Relaxed structures from a DFT study of interstitial H near the interface of amorphous SiO2 on amorphous InGaZnO4

They can include metastable forms and reference structures, such as a clean host or a free molecule. Learned potentials proposed many of the starting structures, and made any amorphous part.

A periodic cell (Ga20HIn20O150Si35Zn20, charge +1), relaxed in r2SCAN:
246
Lattice="11 0 0 0 11 0 0 0 26.3236" pbc="T T T"
Si 9.33 10.098 0.122
O 4.744 10.29 0.085
O 7.637 9.982 0.182
O 6.72 1.903 0.397
O 9.775 0.564 0.489
O 1.555 7.479 0.511
Zn 8.84 2.159 0.603
O 4.644 3.765 0.569
Zn 0.46 5.79 0.58
Ga 6.284 0.167 0.721
O 2.156 2.505 0.721
O 2.084 10.42 0.802
In 5.412 5.809 0.932
O 9.555 6.028 1.003
O 6.639 7.489 1.173
O 10.007 9.041 1.181
In 8.636 7.578 1.9
Ga 0.924 8.735 1.881
Zn 3.012 3.883 1.955
In 1.887 1.008 2.181
O 9.056 3.251 2.178
O 1.078 4.744 2.191
O 6.062 10.8 2.487
O 4.313 5.418 2.683
Zn 4.622 9.387 2.665
O 2.723 8.464 2.817
Ga 10.698 3.632 2.857
O 10.978 7.49 3.086
O 0.734 10.26 3.129
O 6.014 2.862 3.166
O 0.469 2.043 3.338
O 3.512 10.939 3.305
O 3.155 2.549 3.421
Zn 7.867 2.497 3.453
Zn 3.673 7.005 3.736
O 8.17 8.554 3.68
Ga 5.563 4.527 3.789
Zn 7.411 10.298 3.849
O 7.028 5.644 3.913
Zn 0.826 5.921 3.88
In 5.032 1.22 3.981
Ga 2.253 9.847 4.127
O 8.556 0.843 4.221
O 5.146 8.237 4.242
O 10.372 4.551 4.498
In 10.64 0.622 4.637
In 9.973 8.182 4.784
O 2.426 6.157 4.941
Zn 6.837 7.414 4.86
Ga 2.543 2.23 5.137
O 6.173 10.914 5.269
O 1.748 0.577 5.374
In 8.417 4.956 5.368
O 4.778 4.605 5.456
O 7.292 3.179 5.593
O 2.639 9.023 5.691
O 10.561 9.858 5.757
O 4.247 1.907 5.888
O 8.597 6.976 5.873
Zn 5.048 9.326 5.929
O 0.198 7.019 6.115
In 7.91 1.241 6.334
O 10.102 1.872 6.296
O 1.866 3.571 6.262
Zn 10.87 3.664 6.31
Ga 3.162 4.984 6.283
Ga 1.914 7.525 6.49
Ga 5.651 3.529 6.729
O 6.192 7.935 6.946
In 1.97 10.498 7.213
O 9.447 4.779 7.296
O 3.049 6.404 7.44
Ga 9.999 6.637 7.502
O 4.251 10.158 7.52
O 8.126 10.512 7.489
Ga 4.492 0.987 7.596
O 6.124 1.839 7.598
Zn 9.998 9.855 7.611
O 6.577 4.917 7.699
O 3.996 3.902 7.9
Ga 7.512 8.812 7.869
O 2.743 1.252 8.191
O 1.606 8.625 8.174
Zn 10.356 1.672 8.317
O 9.217 8.138 8.302
O 8.484 2.216 8.441
Ga 2.395 3.023 8.444
Zn 5.652 6.605 8.375
O 0.299 10.998 8.437
Ga 7.966 4.021 8.593
O 0.563 3.242 8.746
O 0.354 6.157 8.782
Ga 6.825 1.446 9.375
In 2.286 6.935 9.377
O 4.35 7.623 9.548
Ga 10.773 4.665 9.646
O 6.824 9.038 9.589
In 4.749 9.615 9.601
O 5.033 0.698 9.668
Zn 4.846 4.094 9.816
O 6.623 3.27 9.935
O 8.941 4.865 9.942
Zn 0.893 9.615 9.883
O 3.141 3.019 10.247
O 6.264 6.077 10.462
O 3.46 5.548 10.589
O 2.841 10.095 10.671
O 7.676 0.65 10.811
In 8.377 9.599 10.834
O 10.331 10.279 10.848
In 3.189 1.102 10.951
O 1.332 7.97 11.046
Ga 7.913 5.79 11.231
O 0.531 4.935 11.321
Ga 4.76 6.702 11.342
O 9.78 2.465 11.412
Zn 2.359 4.238 11.528
O 8.963 7.239 11.671
Ga 10.6 0.852 11.803
In 7.744 2.604 11.777
O 1.303 1.542 11.953
O 4.683 8.451 12.176
In 0.121 6.855 12.327
O 5.737 2.376 12.36
In 2.593 8.931 12.531
Zn 10.554 3.799 12.6
O 7.614 4.572 12.591
O 7.623 9.449 12.787
O 3.612 1.008 13.06
O 4.593 5.656 13.081
O 9.975 0.018 13.402
O 2.235 6.857 13.367
O 2.462 4.138 13.473
Zn 8.546 7.855 13.541
Ga 5.846 9.148 13.463
Si 5.112 1.44 13.553
O 10.245 5.46 13.645
O 5.907 0.012 13.74
Zn 7.945 0.164 13.698
O 10.435 8.351 13.687
O 1.419 10.089 13.787
In 5.982 4.136 13.905
Si 3.132 5.59 13.881
In 1.905 1.991 13.968
O 8.22 2.043 14.003
O 10.864 2.655 14.13
Si 10.863 9.844 14.146
O 6.648 7.737 14.393
O 5.113 2.453 14.787
O 4.055 8.996 14.81
H 3.848 8.051 14.909
Si 9.472 2.509 14.962
Si 9.761 5.416 15.187
O 8.651 6.617 15.39
O 9.08 3.99 15.515
O 6.345 5.278 15.52
O 3.446 5.718 15.481
Si 7.003 6.702 15.616
O 10.368 9.99 15.701
O 2.136 1.997 15.942
O 0.029 5.662 16.138
O 9.739 1.517 16.204
O 5.367 10.616 16.34
Si 4.056 9.711 16.358
O 7.902 10.75 16.494
O 2.716 10.522 16.636
Si 9.517 10.982 16.655
O 4.413 3.739 17.013
Si 3.616 5.122 17.004
O 6.642 7.401 17.027
Si 2.454 1.06 17.18
Si 6.54 0.187 17.293
O 6.329 1.783 17.432
O 4.244 8.5 17.367
O 2.115 4.956 17.604
Si 0.587 5.495 17.636
Si 4.976 2.553 17.938
O 3.785 1.459 18.03
O 4.497 6.083 17.98
Si 5.33 7.456 17.979
O 1.237 1.054 18.233
O 9.957 10.752 18.181
O 0.566 6.981 18.288
O 10.619 4.511 18.486
O 6.484 10.495 18.753
Si 10.904 0.737 19.064
O 10.015 2.065 19.321
O 5.362 3.151 19.396
O 5.872 8.007 19.407
O 2.6 8.034 19.647
Si 1.129 7.359 19.745
Si 10.344 3.572 19.777
Si 5.911 9.561 19.942
O 4.363 9.888 20.305
O 3.128 4.062 20.413
O 0.299 0.046 20.457
O 0.159 8.412 20.494
O 1.256 6 20.599
O 0.673 3.47 20.685
Si 4.706 3.88 20.665
O 9.137 4.161 20.707
O 5.289 5.379 20.886
Si 3.332 8.791 20.885
Si 1.766 4.56 21.1
Si 0.615 9.735 21.33
O 6.746 9.781 21.292
O 2.188 9.585 21.703
O 4.051 7.649 21.795
O 4.953 3.011 22.005
Si 5.032 6.403 22.111
Si 8.829 3.992 22.288
O 7.531 3.071 22.52
O 6.487 6.974 22.47
O 1.941 4.692 22.693
O 10.833 9.84 22.717
Si 6.763 10.388 22.814
O 6.081 0.853 22.872
O 8.907 8.065 22.875
Si 6.105 2.452 22.988
O 10.159 3.425 23.008
O 8.557 5.428 23.054
O 8.342 10.632 23.135
Si 7.87 6.902 23.259
O 4.394 5.54 23.355
Si 9.449 9.502 23.431
Si 2.935 5.04 23.903
O 6.086 9.397 23.872
O 5.771 2.909 24.511
Si 10.572 3.425 24.58
O 2.37 6.33 24.724
O 0.738 2.333 24.814
O 2.976 3.677 24.792
O 7.599 6.942 24.868
O 9.734 9.46 25.012
O 2.994 0.908 25.129
O 2.841 9.073 25.07
O 10.912 4.912 25.183
O 9.133 3.158 25.325
Si 2.246 2.353 25.426
In 8.716 5.259 25.642
Si 2.758 7.563 25.703
In 6.188 8.459 25.656
Si 3.149 10.46 25.897
Si 5.946 3.223 26.086
O 4.312 7.276 26.187
O 6.882 4.557 26.321

A periodic cell (Ga20HIn20O150Si35Zn20, charge -1), relaxed in r2SCAN:
246
Lattice="11 0 0 0 11 0 0 0 26.3236" pbc="T T T"
O 6.876 4.557 0.002
O 4.771 10.309 0.023
Si 9.325 10.074 0.107
O 7.632 9.97 0.168
O 9.77 0.558 0.373
O 6.73 1.898 0.4
O 1.554 7.497 0.533
Zn 8.854 2.146 0.622
O 4.64 3.758 0.572
Zn 0.464 5.798 0.598
Ga 6.29 0.162 0.714
O 2.169 2.512 0.733
O 2.141 10.46 0.819
In 5.4 5.8 0.955
O 9.563 6.044 0.989
O 6.656 7.46 1.148
O 10.002 9.059 1.198
In 8.645 7.575 1.91
Zn 2.984 3.881 2.018
Ga 0.943 8.723 1.956
In 1.918 1.014 2.225
O 9.027 3.28 2.152
O 1.063 4.741 2.193
O 6.059 10.78 2.467
O 4.288 5.411 2.688
Zn 4.603 9.388 2.706
Ga 10.678 3.623 2.849
O 2.713 8.48 2.858
O 5.998 2.881 3.12
O 10.955 7.469 3.085
O 0.758 10.256 3.145
O 0.394 2.001 3.254
O 3.535 10.93 3.355
O 3.11 2.52 3.459
Zn 7.863 2.542 3.48
O 8.15 8.555 3.656
Ga 5.559 4.53 3.796
Zn 3.653 7.01 3.757
Zn 7.449 10.317 3.823
O 7.032 5.634 3.875
Zn 0.793 5.901 3.926
In 5.066 1.227 3.964
O 8.574 0.865 4.187
O 5.15 8.216 4.229
Ga 2.245 9.9 4.232
O 10.343 4.54 4.477
In 10.659 0.629 4.655
In 9.937 8.156 4.787
O 2.415 6.157 4.933
Zn 6.829 7.396 4.85
Ga 2.605 2.177 5.249
O 6.212 10.911 5.235
O 1.765 0.532 5.405
In 8.399 4.957 5.395
O 7.306 3.167 5.523
O 4.796 4.67 5.468
O 2.651 9.002 5.745
O 10.478 9.851 5.712
O 4.379 1.981 5.846
O 8.552 6.972 5.842
Zn 5.08 9.32 5.897
O 0.164 6.947 6.08
O 1.867 3.607 6.182
In 7.929 1.235 6.321
O 10.1 1.905 6.271
Zn 10.898 3.683 6.298
Ga 3.155 4.989 6.286
Ga 1.865 7.513 6.499
Ga 5.648 3.527 6.711
O 6.198 7.922 6.934
O 9.476 4.78 7.289
In 2.092 10.45 7.441
O 2.983 6.379 7.452
Ga 10.039 6.618 7.546
O 4.351 10.19 7.45
O 8.145 10.514 7.483
Ga 4.572 1.011 7.618
O 6.197 1.875 7.585
O 6.64 4.907 7.636
Zn 10.036 9.828 7.6
Ga 7.516 8.817 7.845
O 2.785 1.405 7.855
O 4.025 3.925 7.932
O 1.44 8.527 8.118
Zn 10.392 1.683 8.288
O 9.213 8.119 8.267
O 0.278 0.013 8.404
Zn 5.687 6.579 8.373
O 8.529 2.221 8.459
Ga 2.446 3.031 8.534
Ga 7.987 4.018 8.594
O 0.605 3.252 8.758
O 0.349 6.15 8.844
Ga 6.875 1.442 9.395
In 2.286 6.965 9.409
O 4.35 7.6 9.499
O 5.102 0.704 9.611
O 6.822 9.049 9.558
In 4.736 9.608 9.565
Ga 10.8 4.639 9.697
O 2.701 10.341 9.73
O 6.655 3.279 9.924
Zn 4.853 4.029 9.873
O 8.961 4.873 9.943
Zn 0.872 9.616 9.953
O 3.157 2.884 10.301
O 6.292 6.064 10.407
O 3.492 5.491 10.578
In 8.333 9.594 10.85
O 10.283 10.278 10.835
O 7.72 0.696 10.872
In 3.105 0.914 11.049
O 1.464 8.053 11.131
Ga 7.941 5.851 11.204
O 0.589 4.949 11.345
Ga 4.784 6.681 11.315
O 9.812 2.524 11.434
Zn 2.426 4.174 11.566
O 8.99 7.299 11.641
Ga 10.537 0.851 11.794
In 7.776 2.701 11.784
O 1.257 1.445 11.993
H 3.358 10.254 12.021
O 4.807 8.349 12.121
In 0.169 6.905 12.324
O 5.786 2.54 12.39
Zn 10.628 3.831 12.645
O 7.65 4.676 12.597
O 7.559 9.464 12.78
In 2.713 8.862 12.96
O 3.619 1.353 13.1
O 4.551 5.631 13.103
O 9.911 0.033 13.402
O 2.393 4.139 13.502
O 2.178 6.83 13.457
Zn 8.533 7.915 13.526
Ga 5.764 9.165 13.522
O 5.886 0.118 13.635
Zn 7.876 0.223 13.584
Si 5.154 1.583 13.574
O 10.257 5.504 13.65
O 10.428 8.384 13.683
In 6.021 4.236 13.926
Si 3.106 5.563 13.928
In 1.847 1.926 14.026
O 8.23 2.085 13.99
O 1.357 10.184 13.952
O 10.862 2.665 14.169
Si 10.803 9.883 14.182
O 6.741 7.806 14.466
O 4.136 9.143 14.631
O 5.267 2.527 14.856
Si 9.456 2.523 14.974
Si 9.788 5.434 15.195
O 9.091 4.011 15.525
O 3.422 5.625 15.519
O 8.712 6.633 15.477
O 6.373 5.344 15.564
Si 7.065 6.752 15.671
O 10.261 9.975 15.721
O 2.132 1.99 16.005
O 0.084 5.624 16.133
O 9.705 1.526 16.223
Si 4.087 9.688 16.167
O 5.365 10.657 16.32
O 2.755 10.487 16.591
O 7.872 10.754 16.56
Si 9.469 10.993 16.681
Si 3.617 5.115 17.044
O 4.41 3.733 17.095
O 6.708 7.407 17.108
Si 2.487 0.991 17.183
O 4.286 8.494 17.224
Si 6.5 0.199 17.305
O 6.34 1.797 17.48
Si 0.599 5.492 17.643
O 2.124 4.959 17.687
Si 5.319 7.486 17.938
Si 4.973 2.529 17.979
O 4.494 6.105 17.992
O 3.801 1.418 18.057
O 9.947 10.752 18.199
O 1.284 0.946 18.267
O 0.55 6.987 18.282
O 10.608 4.531 18.501
O 6.43 10.522 18.777
Si 10.924 0.71 19.067
O 10.067 2.064 19.304
O 5.781 8.038 19.404
O 5.354 3.101 19.455
O 2.584 8.079 19.625
Si 1.127 7.376 19.726
Si 10.347 3.571 19.774
Si 5.866 9.579 19.948
O 4.335 9.925 20.368
O 0.267 0.042 20.49
O 3.118 4.04 20.455
O 0.142 8.407 20.491
O 1.29 6.027 20.593
O 0.659 3.503 20.707
Si 4.696 3.854 20.699
O 9.117 4.117 20.701
O 5.278 5.355 20.903
Si 3.311 8.797 20.889
Si 1.762 4.583 21.114
Si 0.592 9.722 21.341
O 6.731 9.774 21.29
O 2.16 9.563 21.726
O 4.02 7.632 21.78
O 4.937 2.999 22.05
Si 5.012 6.399 22.107
Si 8.816 3.962 22.285
O 7.526 3.03 22.526
O 6.469 6.972 22.453
O 1.92 4.731 22.708
O 10.815 9.81 22.732
O 8.893 8.033 22.846
Si 6.748 10.361 22.816
O 6.07 0.829 22.897
Si 6.099 2.429 23.012
O 10.149 3.416 23.014
O 8.529 5.405 23.021
O 8.327 10.598 23.147
Si 7.85 6.877 23.241
O 4.38 5.554 23.364
Si 9.428 9.459 23.435
Si 2.919 5.065 23.919
O 6.073 9.356 23.859
O 5.776 2.897 24.529
Si 10.568 3.434 24.588
O 2.361 6.358 24.737
O 0.742 2.35 24.823
O 2.966 3.701 24.799
O 7.588 6.919 24.847
O 9.706 9.376 25.012
O 2.998 0.932 25.113
O 2.834 9.092 25.081
O 10.908 4.925 25.177
O 9.133 3.163 25.335
Si 2.249 2.371 25.444
In 8.707 5.256 25.659
Si 2.752 7.587 25.726
In 6.183 8.449 25.662
Si 3.166 10.488 25.893
Si 5.948 3.219 26.106
O 4.304 7.284 26.205

A periodic cell (Ga20HIn20O150Si35Zn20, charge -1), relaxed in r2SCAN:
246
Lattice="11 0 0 0 11 0 0 0 26.3236" pbc="T T T"
O 4.778 10.308 0.027
Si 9.327 10.08 0.101
O 7.635 9.97 0.168
O 9.77 0.554 0.429
O 6.738 1.895 0.412
O 1.555 7.485 0.513
Zn 8.855 2.154 0.627
O 4.657 3.751 0.574
Zn 0.455 5.786 0.593
Ga 6.296 0.158 0.73
O 2.181 2.516 0.728
O 2.136 10.451 0.806
In 5.412 5.802 0.925
O 9.547 6.034 0.981
O 6.649 7.475 1.142
O 10.008 9.038 1.172
In 8.637 7.574 1.904
Ga 0.932 8.709 1.917
Zn 3.004 3.888 1.99
In 1.92 1.009 2.201
O 9.044 3.243 2.197
O 1.066 4.736 2.196
O 6.073 10.771 2.489
O 4.317 5.405 2.676
Zn 4.644 9.367 2.727
O 2.731 8.453 2.832
Ga 10.696 3.614 2.871
O 10.967 7.469 3.085
O 0.755 10.242 3.13
O 6.009 2.837 3.158
O 0.442 2.002 3.3
O 3.534 10.926 3.328
O 3.141 2.534 3.444
Zn 7.87 2.494 3.502
O 8.173 8.547 3.673
Ga 5.573 4.507 3.785
Zn 3.676 6.988 3.757
O 7.035 5.623 3.907
Zn 0.804 5.904 3.93
Zn 7.423 10.288 3.876
In 5.056 1.198 4.017
O 8.572 0.825 4.238
Ga 2.262 9.846 4.158
O 5.154 8.203 4.27
O 10.376 4.521 4.507
In 10.66 0.61 4.661
In 9.969 8.176 4.795
O 2.436 6.12 4.93
Zn 6.849 7.395 4.891
Ga 2.585 2.206 5.185
O 6.173 10.871 5.278
O 1.773 0.554 5.385
O 4.788 4.578 5.446
In 8.412 4.935 5.392
O 7.308 3.14 5.561
O 2.667 8.997 5.702
O 8.604 6.954 5.843
O 10.598 9.836 5.759
O 4.287 1.886 5.915
Zn 5.055 9.298 5.989
O 0.208 6.987 6.089
O 10.134 1.861 6.307
O 1.888 3.56 6.269
Ga 3.182 4.982 6.292
In 7.956 1.241 6.373
Zn 10.894 3.655 6.355
Ga 1.903 7.525 6.527
Ga 5.65 3.502 6.741
O 6.243 7.932 6.955
O 9.472 4.77 7.28
In 2.029 10.478 7.258
O 3.031 6.389 7.444
Ga 10.034 6.61 7.513
O 8.199 10.49 7.456
O 6.163 1.821 7.608
O 6.623 4.907 7.642
Zn 10.07 9.817 7.647
O 4.262 10.132 7.575
Ga 4.538 0.948 7.681
O 4.027 3.909 7.89
Ga 7.541 8.827 7.906
O 2.77 1.268 8.178
O 1.574 8.609 8.166
O 9.244 8.112 8.271
Zn 10.385 1.654 8.354
O 8.517 2.222 8.444
Ga 2.417 3.036 8.442
Zn 5.696 6.602 8.395
O 0.349 10.997 8.445
Ga 7.972 4.024 8.615
O 0.576 3.252 8.729
O 0.394 6.136 8.764
Ga 6.851 1.45 9.414
In 2.306 6.964 9.412
O 4.369 7.619 9.485
O 6.878 9.082 9.617
O 5.058 0.697 9.675
Ga 10.784 4.668 9.665
In 4.793 9.589 9.786
O 6.637 3.286 9.912
Zn 4.861 4.106 9.86
O 8.952 4.939 9.901
Zn 0.95 9.651 9.999
O 3.155 3.03 10.224
O 6.284 6.09 10.434
O 3.494 5.548 10.58
O 2.859 10.112 10.719
O 7.704 0.683 10.847
O 10.33 10.355 10.813
In 3.149 1.118 10.957
In 8.409 9.575 10.95
O 1.401 8.002 11.086
Ga 7.944 5.86 11.234
O 0.537 4.975 11.317
O 9.781 2.553 11.384
Ga 4.785 6.706 11.355
Zn 2.354 4.247 11.503
O 8.975 7.324 11.649
Ga 10.582 0.926 11.789
In 7.748 2.642 11.817
O 1.285 1.615 11.914
O 4.763 8.501 12.022
O 5.713 2.508 12.354
In 0.143 6.908 12.354
Zn 10.544 3.871 12.63
O 7.63 4.621 12.553
In 2.712 8.927 12.758
O 7.645 9.492 12.859
O 3.598 1.095 13.028
O 4.571 5.685 13.088
O 9.955 0.091 13.37
O 2.441 4.14 13.415
O 2.204 6.851 13.372
Si 5.1 1.514 13.524
Ga 5.785 9.178 13.518
O 5.928 0.116 13.593
O 10.238 5.517 13.65
O 10.453 8.432 13.645
Zn 7.92 0.213 13.715
Zn 8.548 7.853 13.665
O 1.397 10.213 13.741
In 5.987 4.179 13.921
Si 3.104 5.585 13.885
In 1.898 2.018 13.966
O 8.22 2.101 14.008
O 10.859 2.664 14.105
Si 10.855 9.924 14.107
O 6.664 7.722 14.259
O 4.089 9.217 14.52
O 5.069 2.488 14.784
Si 9.479 2.562 14.966
Si 9.666 5.52 15.191
O 8.562 6.683 15.336
O 9.124 4.029 15.526
O 3.302 5.535 15.479
O 6.559 5.126 15.55
Si 6.615 6.734 15.617
H 5.117 6.968 15.676
O 10.371 10.049 15.667
O 2.097 2.043 15.952
O 10.969 5.738 16.141
Si 4.081 9.726 16.081
O 9.738 1.558 16.206
O 5.391 10.672 16.209
O 2.747 10.546 16.467
O 7.903 10.786 16.461
Si 9.51 0.016 16.629
Si 3.548 5.135 17.029
Si 2.475 1.024 17.111
O 4.384 3.773 17.109
O 6.787 7.374 17.148
Si 6.511 0.205 17.222
O 4.289 8.615 17.219
O 6.328 1.805 17.406
Si 0.529 5.535 17.621
O 2.048 4.97 17.659
Si 5.312 7.509 17.832
Si 4.969 2.539 17.935
O 3.795 1.426 17.985
O 4.391 6.174 17.951
O 1.28 0.954 18.205
O 9.944 10.761 18.158
O 0.523 7.012 18.303
O 10.558 4.56 18.494
O 6.439 10.522 18.693
Si 10.93 0.715 19.025
O 10.076 2.068 19.285
O 5.727 8.05 19.345
O 5.356 3.066 19.433
O 2.574 8.122 19.604
Si 1.136 7.388 19.728
Si 10.33 3.582 19.752
Si 5.858 9.583 19.869
O 4.341 9.968 20.331
O 0.286 0.035 20.443
O 3.116 3.998 20.433
O 0.151 8.398 20.525
O 1.346 6.041 20.59
O 0.642 3.528 20.688
Si 4.698 3.841 20.665
O 9.103 4.104 20.705
O 5.258 5.353 20.86
Si 3.327 8.831 20.853
Si 1.772 4.578 21.087
O 6.725 9.78 21.225
Si 0.61 9.735 21.327
O 4.041 7.66 21.744
O 2.18 9.589 21.714
O 4.954 3.014 22.035
Si 5.015 6.41 22.055
Si 8.821 3.957 22.287
O 6.487 6.953 22.408
O 7.537 3.026 22.553
O 1.931 4.704 22.689
O 10.823 9.845 22.716
O 8.909 8.035 22.847
Si 6.742 10.353 22.753
O 6.064 0.822 22.865
Si 6.099 2.42 22.997
O 10.156 3.413 23.019
O 8.542 5.402 23.04
O 8.32 10.598 23.094
Si 7.853 6.882 23.22
O 4.384 5.572 23.328
Si 9.434 9.479 23.405
O 6.082 9.349 23.816
Si 2.933 5.066 23.887
O 5.77 2.865 24.526
Si 10.58 3.434 24.586
O 2.366 6.355 24.712
O 0.757 2.354 24.825
O 2.984 3.711 24.794
O 7.574 6.928 24.829
O 9.704 9.424 24.99
O 3.011 0.935 25.117
O 2.843 9.091 25.074
O 10.916 4.93 25.172
O 9.153 3.164 25.349
Si 2.267 2.38 25.433
In 8.711 5.267 25.619
In 6.185 8.461 25.629
Si 2.756 7.579 25.703
Si 3.173 10.485 25.887
Si 5.957 3.208 26.094
O 4.309 7.28 26.186
O 6.885 4.551 26.303

A periodic cell (Ga20HIn20O150Si35Zn20, charge +1), relaxed in r2SCAN:
246
Lattice="11 0 0 0 11 0 0 0 26.3236" pbc="T T T"
Si 9.325 10.095 0.109
O 4.734 10.287 0.088
O 7.631 9.985 0.164
O 6.721 1.903 0.417
O 9.773 0.558 0.482
O 1.542 7.478 0.512
Zn 8.833 2.149 0.62
O 4.638 3.765 0.584
Zn 0.46 5.784 0.573
Ga 6.277 0.164 0.713
O 2.148 2.512 0.719
O 2.071 10.428 0.797
In 5.41 5.811 0.939
O 9.558 6.014 1.008
O 6.663 7.472 1.158
O 10 9.034 1.165
In 8.652 7.566 1.915
Ga 0.9 8.736 1.883
Zn 2.995 3.89 1.958
In 1.861 1.015 2.173
O 9.038 3.247 2.187
O 1.064 4.749 2.198
O 6.038 10.81 2.475
Zn 4.58 9.407 2.634
O 4.284 5.43 2.675
O 2.667 8.473 2.818
Ga 10.679 3.64 2.861
O 10.933 7.494 3.088
O 0.7 10.27 3.127
O 5.993 2.875 3.157
O 0.459 2.055 3.348
O 3.481 10.945 3.294
O 3.138 2.548 3.414
Zn 7.843 2.508 3.468
Zn 3.64 7.018 3.722
O 8.159 8.565 3.678
Ga 5.536 4.537 3.776
Zn 7.379 10.301 3.831
O 6.995 5.664 3.898
Zn 0.797 5.931 3.884
In 4.999 1.235 3.966
Ga 2.221 9.863 4.132
O 8.541 0.836 4.208
O 5.105 8.261 4.19
O 10.335 4.57 4.489
In 10.623 0.615 4.63
Zn 6.805 7.445 4.819
In 9.959 8.193 4.803
O 2.4 6.173 4.944
Ga 2.505 2.228 5.127
O 6.137 10.924 5.241
O 1.73 0.565 5.377
O 4.74 4.601 5.435
In 8.377 4.98 5.356
O 7.279 3.18 5.572
O 2.628 9.032 5.688
O 10.556 9.863 5.78
O 4.208 1.913 5.886
O 8.588 6.991 5.875
Zn 4.991 9.366 5.894
O 0.205 7.025 6.131
O 1.815 3.588 6.21
In 7.904 1.231 6.306
O 10.098 1.866 6.285
Zn 10.834 3.667 6.287
Ga 3.119 4.963 6.261
Ga 1.927 7.531 6.496
Ga 5.596 3.498 6.699
O 6.155 7.949 6.818
In 1.936 10.489 7.233
O 9.416 4.792 7.278
O 3.16 6.431 7.406
O 6.087 1.798 7.53
Ga 10.001 6.639 7.509
O 4.213 10.132 7.539
O 8.084 10.485 7.457
Ga 4.446 0.953 7.599
O 6.503 4.931 7.635
Zn 9.963 9.857 7.631
Ga 7.465 8.762 7.822
O 3.949 3.916 7.887
Zn 5.3 6.597 8.012
O 2.707 1.26 8.194
O 1.604 8.602 8.185
Zn 10.352 1.676 8.306
O 9.186 8.129 8.301
O 8.464 2.233 8.38
Ga 2.396 3.027 8.506
Ga 7.93 4.05 8.507
O 0.271 10.979 8.472
O 0.557 3.242 8.764
O 0.368 6.136 8.778
Ga 6.783 1.395 9.255
In 2.289 6.954 9.403
O 4.386 7.574 9.488
O 6.811 9.012 9.538
O 5.012 0.68 9.653
Ga 10.766 4.663 9.671
In 4.744 9.576 9.71
O 6.58 3.236 9.819
Zn 4.86 4.196 9.855
O 8.914 4.807 9.916
Zn 0.95 9.623 9.974
O 3.154 3.037 10.28
O 3.422 5.566 10.589
O 6.241 5.887 10.629
O 7.691 0.638 10.664
In 8.389 9.599 10.72
O 2.834 10.113 10.738
O 10.349 10.252 10.906
In 3.187 1.112 10.975
O 1.407 7.969 11.113
Ga 7.945 5.775 11.235
O 9.816 2.417 11.426
O 0.458 4.934 11.374
Ga 4.774 6.709 11.359
In 7.783 2.614 11.479
Zn 2.317 4.269 11.536
O 8.996 7.225 11.632
Ga 10.652 0.83 11.839
O 1.328 1.554 12.002
O 4.762 8.552 11.991
O 5.95 2.498 12.45
In 0.168 6.886 12.392
Zn 10.314 3.886 12.628
O 7.998 4.455 12.585
O 7.557 9.506 12.64
In 2.703 8.896 12.726
O 3.688 1.248 13.061
O 4.562 5.921 13.091
Zn 8.517 7.992 13.393
Ga 5.76 9.242 13.444
O 9.953 0.074 13.451
O 2.5 4.22 13.469
O 2.132 6.888 13.516
Zn 7.95 0.196 13.575
Si 5.2 1.554 13.563
O 5.976 0.122 13.666
O 10.221 5.553 13.73
O 10.37 8.39 13.711
O 1.377 10.113 13.761
Si 3.171 5.672 13.883
In 1.936 2.147 13.965
O 8.246 2.05 14.147
O 10.868 2.768 14.17
In 6.8 3.72 14.181
Si 10.848 9.873 14.168
O 6.784 7.915 14.422
O 4.128 9.223 14.501
O 5.307 2.48 14.873
Si 9.545 2.505 15.043
O 6.284 5.441 15.313
Si 9.749 5.442 15.251
H 5.294 5.522 15.257
O 8.971 4.006 15.5
O 3.607 5.624 15.492
O 8.623 6.571 15.591
Si 7.043 6.888 15.631
O 10.391 10.014 15.732
O 2.196 2.126 15.94
Si 4.081 9.734 16.058
O 0.02 5.577 16.195
O 9.823 1.542 16.292
O 5.436 10.584 16.303
O 2.785 10.607 16.432
O 7.951 10.771 16.567
Si 9.557 10.988 16.71
O 6.537 7.388 17.047
Si 2.51 1.078 17.096
O 4.527 3.792 17.099
Si 3.599 5.094 17.05
O 4.154 8.502 17.101
Si 6.545 0.188 17.29
O 6.37 1.796 17.432
O 2.099 4.866 17.596
Si 0.593 5.457 17.686
Si 5.16 7.546 17.913
O 3.82 1.461 17.994
Si 5.02 2.537 17.976
O 4.378 6.146 18.011
O 1.291 1.01 18.153
O 10.016 10.723 18.224
O 0.621 6.962 18.283
O 10.61 4.509 18.548
O 6.437 10.559 18.777
Si 0.003 0.711 19.055
O 10.107 2.032 19.335
O 5.696 8.106 19.335
O 5.391 3.079 19.46
O 2.622 8.09 19.644
Si 1.169 7.374 19.738
Si 10.359 3.54 19.823
Si 5.841 9.624 19.944
O 0.449 0.035 20.438
O 3.137 4.029 20.401
O 4.318 9.968 20.395
O 0.172 8.405 20.485
O 1.326 6.013 20.583
O 0.679 3.492 20.739
Si 4.709 3.845 20.694
O 9.114 4.085 20.721
O 5.29 5.346 20.9
Si 3.337 8.799 20.927
Si 1.798 4.569 21.107
Si 0.633 9.718 21.338
O 6.717 9.759 21.282
O 4.074 7.632 21.785
O 2.175 9.504 21.794
O 4.92 3 22.052
Si 5.051 6.389 22.114
Si 8.81 3.952 22.306
O 6.513 6.962 22.439
O 7.504 3.045 22.551
O 1.983 4.716 22.693
O 10.787 9.877 22.678
Si 6.725 10.358 22.809
O 6.046 0.826 22.877
O 8.923 8.046 22.868
Si 6.079 2.423 23.016
O 10.142 3.389 23.022
O 8.56 5.405 23.044
O 8.299 10.606 23.14
Si 7.883 6.883 23.247
O 4.426 5.55 23.381
Si 9.43 9.498 23.42
Si 2.962 5.046 23.918
O 6.047 9.362 23.862
O 5.752 2.872 24.539
Si 10.568 3.416 24.59
O 2.384 6.327 24.739
O 0.742 2.331 24.814
O 2.984 3.677 24.794
O 7.603 6.928 24.854
O 9.735 9.463 24.997
O 2.996 0.911 25.129
O 2.832 9.073 25.075
O 10.909 4.91 25.175
O 9.134 3.154 25.347
Si 2.248 2.355 25.426
In 8.71 5.253 25.652
Si 2.755 7.567 25.716
In 6.194 8.446 25.654
Si 3.14 10.462 25.897
Si 5.938 3.217 26.106
O 4.308 7.289 26.213
O 6.871 4.555 26.316
